Relaxed crystal structures

Sc2Zr3N4 (C2/m), relaxed in r2SCAN:
{"group": "I2/m", "cell": {"a": 7.22, "b": 4.524, "c": 7.27, "beta": 90}, "sites": [["Zr", "2a", 0, 0, 0], ["Zr", "4i", 0.3917, 0, 0.1881], ["Sc", "4i", 0.1884, 0, 0.6093], ["N", "4i", 0.7007, 0, 0.0994], ["N", "4i", 0.0975, 0, 0.3032]]}
